Relaxed structures: Pbam Bi2Al4O9(010) on Fd-3m Ge(110)

1 cell of Bi2Al4O9(010) on 2 of Ge(110), with [001] along [001]; the film is strained by +4.0% and −0.3% in the plane and −1.6% along its normal. The learned potential PET-MAD placed the film on the substrate, for up to three pairs of terminations. DFT then relaxed up to 6 Å on each side of the interface, with the rest of the substrate held and the rest of the film rigid, and the same atoms of each slab alone.

The interface (20 Al, 10 Bi, 44 Ge, 4 H and 45 O atoms), relaxed in r2SCAN+rVV10:
123
Lattice="0 5.658 0 -8.0016 0 0 0 0 57.6" pbc="T T F"
H -7.991 1.942 6.865
H -3.99 1.942 6.865
H -6 5.136 6.861
H -1.999 5.136 6.861
Ge -7.998 2.852 8.107
Ge -3.997 2.852 8.107
Ge -5.997 4.229 8.107
Ge -1.997 4.229 8.107
Ge -5.998 0.001 10.078
Ge -1.997 0.001 10.078
Ge -7.998 1.418 10.078
Ge -3.997 1.418 10.078
Ge -8 2.829 12.081
Ge -3.999 2.829 12.081
Ge -5.999 4.246 12.08
Ge -1.998 4.246 12.08
Ge -6.001 0 14.081
Ge -2 0 14.081
Ge -4.001 1.415 14.081
Ge 0 1.415 14.081
Ge -4.001 2.829 16.082
Ge 0 2.829 16.082
Ge -6.001 4.244 16.082
Ge -2 4.244 16.082
Ge -6.001 0 18.082
Ge -2 0 18.082
Ge -4.001 1.415 18.082
Ge 0 1.415 18.082
Ge -4.001 2.829 20.082
Ge 0 2.829 20.082
Ge -6.001 4.244 20.082
Ge -2 4.244 20.082
Ge -6.001 0 22.083
Ge -2 0 22.083
Ge -4.001 1.415 22.083
Ge 0 1.415 22.083
Ge -0.004 2.877 24.024
Ge -3.994 2.785 24.12
Ge -5.969 4.237 24.087
Ge -2.031 4.272 24.14
Ge -7.942 1.357 25.94
Ge -5.948 5.571 26.138
Ge -2.043 0.061 26.179
Ge -4.053 1.526 26.252
Ge -7.84 3.15 27.554
Ge -2.079 3.986 28.063
Ge -5.991 4.487 28.428
Ge -4.153 2.658 28.501
Bi -0.274 0.849 29.504
O -1.56 4.746 29.756
O -1.624 1.95 30.652
Al -1.214 3.572 31.107
O -7.34 0.743 31.416
O -7.431 3.611 31.423
Al -6.499 2.233 32.285
Al -6.47 4.995 32.271
O -2.178 4.056 32.469
O -5.268 3.627 32.634
O -5.37 0.802 32.7
Bi -1.227 0.717 33.376
Al -3.632 3.72 33.385
O -7.541 2.216 33.793
O -7.522 5.034 33.795
O -3.494 2.269 34.431
O -3.575 5.086 34.52
Bi -5.091 0.883 34.828
Al -7.754 3.623 34.877
O -1.433 0.813 35.527
O -1.419 3.657 35.457
Al -2.518 2.301 36.128
O -6.524 3.648 36.128
Al -2.521 5.011 36.134
O -3.615 0.828 36.691
O -3.623 3.656 36.821
Bi -7.931 0.835 37.408
Al -5.308 3.655 37.388
O -1.498 2.239 37.789
O -1.497 5.067 37.786
O -5.501 2.241 38.456
O -5.503 5.066 38.457
Bi -3.933 0.829 38.835
Al -1.303 3.656 38.854
O -7.619 3.656 39.422
O -7.612 0.827 39.553
Al -6.516 2.302 40.119
O -2.52 3.66 40.114
Al -6.52 5.011 40.113
O -5.424 0.829 40.678
O -5.414 3.658 40.807
Bi -1.106 0.826 41.397
Al -3.731 3.658 41.379
O -7.54 2.248 41.77
O -7.545 5.074 41.773
O -3.538 2.248 42.449
O -3.535 5.073 42.445
Bi -5.105 0.822 42.822
Al -7.736 3.658 42.84
O -1.418 3.657 43.412
O -1.425 0.827 43.543
Al -2.518 2.301 44.103
O -6.524 3.648 44.103
Al -2.521 5.011 44.109
O -3.615 0.828 44.667
O -3.627 3.65 44.773
Bi -7.948 0.762 45.393
Al -5.295 3.692 45.359
O -1.479 2.214 45.709
O -1.559 5.041 45.804
O -5.515 2.275 46.443
O -5.516 5.101 46.437
Bi -3.785 0.95 46.837
Al -1.421 3.582 46.846
O -7.668 0.861 47.516
O -7.794 3.687 47.595
O -2.89 3.206 47.728
Al -6.55 5.087 47.946
Al -6.572 2.32 47.957
O -5.649 3.714 48.805
O -5.774 0.907 48.903
Al -3.851 3.659 49.127
O -3.345 5.29 49.502
O -3.68 2.523 50.434
Bi -4.58 0.748 50.675

The strained slab of Pbam Bi2Al4O9(010) alone (20 Al, 10 Bi and 45 O atoms), relaxed in r2SCAN+rVV10:
75
Lattice="0 5.658 0 -8.0016 0 0 0 0 34.56" pbc="T T F"
Bi -0.457 0.863 6.718
O -1.396 4.768 6.97
O -1.711 1.987 7.854
Al -1.21 3.614 8.259
O -7.311 0.71 8.514
O -7.412 3.561 8.582
Al -6.514 2.191 9.447
Al -6.49 4.953 9.437
O -2.167 4.048 9.665
O -5.268 3.589 9.803
O -5.39 0.758 9.87
Bi -1.262 0.667 10.548
Al -3.635 3.688 10.554
O -7.55 2.172 10.957
O -7.544 4.996 10.954
O -3.503 2.231 11.596
O -3.588 5.054 11.691
Bi -5.109 0.852 11.994
Al -7.768 3.581 12.038
O -1.433 3.619 12.627
O -1.45 0.772 12.694
Al -2.535 2.264 13.296
O -6.54 3.611 13.296
Al -2.537 4.973 13.302
O -3.631 0.79 13.859
O -3.64 3.619 13.989
Bi -7.948 0.797 14.576
Al -5.324 3.618 14.556
O -1.514 2.201 14.957
O -1.513 5.03 14.954
O -5.518 2.204 15.624
O -5.52 5.028 15.625
Bi -3.95 0.791 16.003
Al -1.32 3.619 16.022
O -7.636 3.618 16.59
O -7.629 0.789 16.721
Al -6.533 2.264 17.287
O -2.537 3.622 17.282
Al -6.537 4.974 17.281
O -5.441 0.791 17.846
O -5.431 3.62 17.975
Al -3.748 3.62 18.547
Bi -1.122 0.788 18.565
O -7.557 2.21 18.938
O -7.562 5.036 18.941
O -3.554 2.21 19.617
O -3.552 5.035 19.614
Bi -5.122 0.784 19.99
Al -7.753 3.62 20.008
O -1.435 3.619 20.58
O -1.442 0.79 20.711
Al -2.535 2.264 21.271
O -6.54 3.611 21.271
Al -2.537 4.973 21.277
O -3.631 0.79 21.835
O -3.644 3.612 21.941
Al -5.312 3.654 22.528
Bi -7.965 0.725 22.561
O -1.496 2.176 22.877
O -1.575 5.003 22.972
O -5.532 2.238 23.611
O -5.533 5.063 23.605
Bi -3.801 0.913 24.005
Al -1.438 3.544 24.014
O -7.684 0.823 24.684
O -7.811 3.649 24.763
O -2.907 3.169 24.896
Al -6.589 2.282 25.125
Al -6.566 5.049 25.114
O -5.665 3.676 25.973
O -5.791 0.87 26.071
Al -3.868 3.621 26.295
O -3.362 5.252 26.67
O -3.697 2.486 27.602
Bi -4.597 0.711 27.843
